Relaxed structures: Sr0.5Ca0.5ZrO3/KNbO3 on KNbO3(001)

Each layer is strained to the substrate's lattice, and an alloy is one ordered cell. In a superlattice, the layers' middles were held while the interfaces relaxed.

A superlattice of the two layers (Ca6K11Nb11O72Sr7Zr13), relaxed in r2SCAN:
120
Lattice="5.652 0 0 0 5.652 0 0 0 48.7347" pbc="T T T"
O 4.484 4.055 0.058
O 0.108 0.03 1.959
K 0 2.774 2.032
K 2.838 5.591 2.028
O 2.747 2.825 2.053
O 1.418 1.426 4.044
O 4.25 1.433 3.982
Nb 2.827 2.687 3.989
O 1.413 4.264 4.027
O 4.256 4.271 3.965
Nb 0.016 5.524 4.012
O 5.642 0.003 5.992
K 0.001 2.795 6.011
O 2.842 2.843 6.01
K 2.833 5.619 6.011
Nb 0 0 7.992
O 1.413 1.413 7.992
O 4.239 1.413 7.992
Nb 2.826 2.826 7.992
O 1.413 4.239 7.992
O 4.239 4.239 7.992
O -0.001 0 9.99
K 2.825 0 9.99
K 0.001 2.826 9.99
O 2.827 2.826 9.99
Nb 0 0 11.988
O 1.413 1.413 11.989
O 4.239 1.413 11.988
Nb 2.826 2.826 11.988
O 1.413 4.239 11.989
O 4.239 4.239 11.988
O 0.001 0 13.986
K 2.827 0 13.986
O 2.825 2.826 13.986
K 5.651 2.826 13.986
Nb 5.649 0.127 15.977
O 1.406 1.384 15.967
O 4.237 1.384 15.987
Nb 2.817 2.952 15.979
O 1.407 4.209 15.969
O 4.23 4.21 15.992
K 2.814 0.064 17.946
O 2.779 2.798 17.967
K 5.644 2.89 17.963
O 0.025 5.633 17.969
O 4.221 1.397 19.918
O 4.201 4.257 19.914
Nb 5.631 0.125 19.97
Nb 2.824 2.961 19.97
O 1.417 4.245 20.031
O 1.429 1.368 20.052
O 2.938 2.79 21.9
O 5.474 5.604 21.903
Sr 2.826 0.138 21.96
K 5.648 2.889 21.979
O 1.778 4.582 23.821
O 1.128 1.693 23.931
O 3.941 1.097 24.129
Zr 2.805 2.814 24.088
Zr 0.034 5.621 24.079
O 4.535 3.94 24.502
O 0.344 0.227 26.122
Ca 0.049 2.62 26.088
O 2.374 2.864 26.124
Sr 2.876 5.483 26.079
O 4.588 3.895 27.748
O 3.925 1.084 27.928
Zr 2.856 2.831 28.179
Zr 0.003 5.644 28.178
O 1.733 4.537 28.418
O 1.119 1.713 28.594
Sr 2.791 0.202 30.218
O 3.35 2.799 30.225
Ca 0.021 3.023 30.203
O 5.253 5.371 30.224
O 1.104 1.722 31.823
O 1.719 4.543 32.015
Zr 0 0 32.269
Zr 2.826 2.826 32.269
O 3.933 1.109 32.524
O 4.548 3.93 32.716
O 0.398 0.276 34.328
Ca 5.641 2.627 34.328
O 2.314 2.851 34.328
Sr 2.863 5.452 34.328
O 4.548 3.93 35.939
O 3.933 1.109 36.131
Zr 0 0 36.386
Zr 2.826 2.826 36.386
O 1.719 4.543 36.641
O 1.104 1.722 36.832
Sr 2.789 0.2 38.444
O 3.338 2.801 38.444
Ca 0.011 3.025 38.444
O 5.254 5.376 38.444
O 1.104 1.722 40.046
O 1.713 4.546 40.249
Zr 5.647 0.008 40.497
Zr 2.823 2.83 40.494
O 3.927 1.112 40.746
O 4.541 3.937 40.955
O 2.305 2.843 42.548
O 0.383 0.297 42.557
Ca 5.63 2.646 42.575
Sr 2.858 5.458 42.554
O 4.531 3.947 44.195
O 3.907 1.111 44.381
Zr 5.65 0.015 44.606
Zr 2.792 2.825 44.598
O 1.729 4.583 44.812
O 1.055 1.768 45.057
O 3.255 2.829 46.649
Sr 2.791 0.145 46.671
Ca 5.608 3.017 46.745
O 5.335 5.438 46.684
O 1.191 1.534 48.34
O 1.528 4.413 48.434
Nb 5.606 0.007 48.72
O 4.078 1.161 48.723
Zr 2.824 2.853 48.693
